Relaxed crystal structures

Pb5Bi2Te8 (P-3m1), relaxed in r2SCANh:
{"group": "P-3m1", "cell": {"a": 4.538, "c": 29.603}, "sites": [["Pb", "1a", 0, 0, 0], ["Pb", "2d", "1/3", "2/3", 0.1295], ["Pb", "2d", "1/3", "2/3", 0.7407], ["Bi", "2c", 0, 0, 0.3913], ["Te", "2c", 0, 0, 0.1941], ["Te", "2d", "1/3", "2/3", 0.3237], ["Te", "2d", "1/3", "2/3", 0.5541], ["Te", "2d", "1/3", "2/3", 0.9353]]}

LiBi3O6 (P21/c), relaxed in r2SCANh:
{"group": "P2_1/c", "cell": {"a": 5.597, "b": 6.168, "c": 9.554, "beta": 124.95}, "sites": [["Li", "2a", 0, 0, 0], ["Bi", "2d", 0.5, 0, 0.5], ["Bi", "4e", 0.2466, 0.0503, 0.7517], ["O", "4e", 0.1281, 0.1596, 0.4513], ["O", "4e", 0.2933, 0.6985, 0.4404], ["O", "4e", 0.3805, 0.0477, 0.2485]]}

TlBiO3 (R3c), relaxed in r2SCANh:
{"group": "R3c", "cell": {"a": 6.008, "c": 14.846}, "sites": [["Tl", "6a", 0, 0, 0], ["Bi", "6a", 0, 0, 0.2197], ["O", "18b", 0.0418, 0.288, 0.1184]]}

YBiO3 (R3c), relaxed in r2SCANh:
{"group": "R3c", "cell": {"a": 6.067, "c": 15.045}, "sites": [["Y", "6a", 0, 0, 0], ["Bi", "6a", 0, 0, 0.2099], ["O", "18b", 0.0524, 0.2901, 0.1125]]}

ErBiTe3 (R3m), relaxed in r2SCANh:
{"group": "R3m", "cell": {"a": 4.365, "c": 31.818}, "sites": [["Er", "3a", 0, 0, 0], ["Bi", "3a", 0, 0, 0.2048], ["Te", "3a", 0, 0, 0.3827], ["Te", "3a", 0, 0, 0.6068], ["Te", "3a", 0, 0, 0.8188]]}

AgBi3O6 (P2/m), relaxed in r2SCANh:
{"group": "P2/m", "cell": {"a": 3.956, "b": 5.655, "c": 6.929, "beta": 101.08}, "sites": [["Ag", "1a", 0, 0, 0], ["Bi", "1c", 0, 0, 0.5], ["Bi", "2n", 0.3825, 0.5, 0.2376], ["O", "2l", 0.5, 0.2677, 0.5], ["O", "4o", 0.0742, 0.2422, 0.8042]]}

AgBi3O6 (P2/m), relaxed in HSEsol:
{"group": "P2/m", "cell": {"a": 3.925, "b": 5.611, "c": 6.861, "beta": 100.84}, "sites": [["Ag", "1a", 0, 0, 0], ["Bi", "1c", 0, 0, 0.5], ["Bi", "2n", 0.3854, 0.5, 0.2367], ["O", "2l", 0.5, 0.2678, 0.5], ["O", "4o", 0.0719, 0.2419, 0.8046]]}

AcBiO3 (P21/c), relaxed in r2SCANh:
{"group": "P2_1/c", "cell": {"a": 7.479, "b": 5.964, "c": 8.204, "beta": 108.87}, "sites": [["Bi", "4e", 0.1141, 0.2405, 0.5064], ["Ac", "4e", 0.3513, 0.733, 0.333], ["O", "4e", 0.0425, 0.0368, 0.7082], ["O", "4e", 0.3398, 0.0226, 0.5563], ["O", "4e", 0.3497, 0.4989, 0.5948]]}

BiScO3 (C2/c), relaxed in r2SCANh:
{"group": "C2/c", "cell": {"a": 9.875, "b": 5.827, "c": 10.044, "beta": 108.42}, "sites": [["Bi", "8f", 0.1357, 0.1804, 0.6345], ["Sc", "4c", 0.25, 0.25, 0], ["Sc", "4e", 0, 0.2486, 0.25], ["O", "8f", 0.0815, 0.1813, 0.0827], ["O", "8f", 0.1469, 0.032, 0.8346], ["O", "8f", 0.1606, 0.4643, 0.3667]]}

LaBiO3 (R3c), relaxed in r2SCANh:
{"group": "R3c", "cell": {"a": 6.351, "c": 14.728}, "sites": [["La", "6a", 0, 0, 0], ["Bi", "6a", 0, 0, 0.2238], ["O", "18b", 0.0176, 0.2696, 0.1287]]}

LiBi3O6 (R3), relaxed in r2SCANh:
{"group": "R3", "cell": {"a": 5.794, "c": 14.586}, "sites": [["Bi", "3a", 0, 0, 0], ["Bi", "3a", 0, 0, 0.5005], ["Li", "3a", 0, 0, 0.7262], ["Bi", "3a", 0, 0, 0.2097], ["O", "9b", 0.0942, 0.373, 0.7761], ["O", "9b", 0.0958, 0.7437, 0.2746]]}
